Relaxed structures: CuGa3As2Te2

In CuGa3As2Te2, every Ga atom was replaced by Al or Sc. Each began in the structure of CuGa3As2Te2, and the atoms and the lattice relaxed within its symmetry.

CuGa3As2Te2 (P-4m2), relaxed in BEEF-vdW (VASP):
{"group": "P-4m2", "cell": {"a": 4.205, "c": 12.011}, "sites": [["As", "2g", 0, 0.5, 0.3822], ["Cu", "1a", 0, 0, 0], ["Ga", "1d", 0, 0, 0.5], ["Ga", "2f", 0.5, 0.5, 0.2652], ["Te", "2g", 0, 0.5, 0.8739]]}

CuAl3As2Te2 (P-4m2), relaxed in HSE06 (our DFT code):
{"group": "P-4m2", "cell": {"a": 4.123, "c": 11.848}, "sites": [["Al", "1d", 0, 0, 0.5], ["Al", "2f", 0.5, 0.5, 0.2664], ["As", "2g", 0, 0.5, 0.383], ["Cu", "1a", 0, 0, 0], ["Te", "2g", 0, 0.5, 0.8701]]}

CuAl3As2Te2 (P-4m2), relaxed in BEEF-vdW (VASP):
{"group": "P-4m2", "cell": {"a": 4.171, "c": 11.99}, "sites": [["Al", "1d", 0, 0, 0.5], ["Al", "2f", 0.5, 0.5, 0.2665], ["As", "2g", 0, 0.5, 0.383], ["Cu", "1a", 0, 0, 0], ["Te", "2g", 0, 0.5, 0.8707]]}

CuSc3As2Te2 (P-4m2), relaxed in HSE06 (our DFT code):
{"group": "P-4m2", "cell": {"a": 4.401, "c": 12.18}, "sites": [["As", "2g", 0, 0.5, 0.3796], ["Cu", "1a", 0, 0, 0], ["Sc", "1d", 0, 0, 0.5], ["Sc", "2f", 0.5, 0.5, 0.259], ["Te", "2g", 0, 0.5, 0.8821]]}

CuSc3As2Te2 (P-4m2), relaxed in PBEsol (our DFT code):
{"group": "P-4m2", "cell": {"a": 4.341, "c": 12.051}, "sites": [["As", "2g", 0, 0.5, 0.3791], ["Cu", "1a", 0, 0, 0], ["Sc", "1d", 0, 0, 0.5], ["Sc", "2f", 0.5, 0.5, 0.2581], ["Te", "2g", 0, 0.5, 0.886]]}

CuSc3As2Te2 (P-4m2), relaxed in r2SCAN (our DFT code):
{"group": "P-4m2", "cell": {"a": 4.379, "c": 12.199}, "sites": [["As", "2g", 0, 0.5, 0.379], ["Cu", "1a", 0, 0, 0], ["Sc", "1d", 0, 0, 0.5], ["Sc", "2f", 0.5, 0.5, 0.2582], ["Te", "2g", 0, 0.5, 0.8846]]}

CuSc3As2Te2 (P-4m2), relaxed in BEEF-vdW (VASP):
{"group": "P-4m2", "cell": {"a": 4.434, "c": 12.31}, "sites": [["As", "2g", 0, 0.5, 0.3798], ["Cu", "1a", 0, 0, 0], ["Sc", "1d", 0, 0, 0.5], ["Sc", "2f", 0.5, 0.5, 0.2597], ["Te", "2g", 0, 0.5, 0.8817]]}

CuAl3As2Te2 (P-4m2), held on the lattice of CuGa3As2Te2, relaxed in HSE06 (our DFT code):
{"group": "P-4m2", "cell": {"a": 4.126, "c": 11.835}, "sites": [["Al", "1d", 0, 0, 0.5], ["Al", "2f", 0.5, 0.5, 0.2664], ["As", "2g", 0, 0.5, 0.383], ["Cu", "1a", 0, 0, 0], ["Te", "2g", 0, 0.5, 0.8702]]}

CuAl3As2Te2 (P-4m2), held on the lattice of CuGa3As2Te2, relaxed in PBEsol (our DFT code):
{"group": "P-4m2", "cell": {"a": 4.111, "c": 11.691}, "sites": [["Al", "1d", 0, 0, 0.5], ["Al", "2f", 0.5, 0.5, 0.2643], ["As", "2g", 0, 0.5, 0.3818], ["Cu", "1a", 0, 0, 0], ["Te", "2g", 0, 0.5, 0.8751]]}

CuAl3As2Te2 (P-4m2), held on the lattice of CuGa3As2Te2, relaxed in r2SCAN (our DFT code):
{"group": "P-4m2", "cell": {"a": 4.119, "c": 11.767}, "sites": [["Al", "1d", 0, 0, 0.5], ["Al", "2f", 0.5, 0.5, 0.2656], ["As", "2g", 0, 0.5, 0.3825], ["Cu", "1a", 0, 0, 0], ["Te", "2g", 0, 0.5, 0.8726]]}

CuAl3As2Te2 (P-4m2), held on the lattice of CuGa3As2Te2, relaxed in BEEF-vdW (VASP):
{"group": "P-4m2", "cell": {"a": 4.205, "c": 12.01}, "sites": [["Al", "1d", 0, 0, 0.5], ["Al", "2f", 0.5, 0.5, 0.2666], ["As", "2g", 0, 0.5, 0.3831], ["Cu", "1a", 0, 0, 0], ["Te", "2g", 0, 0.5, 0.8705]]}
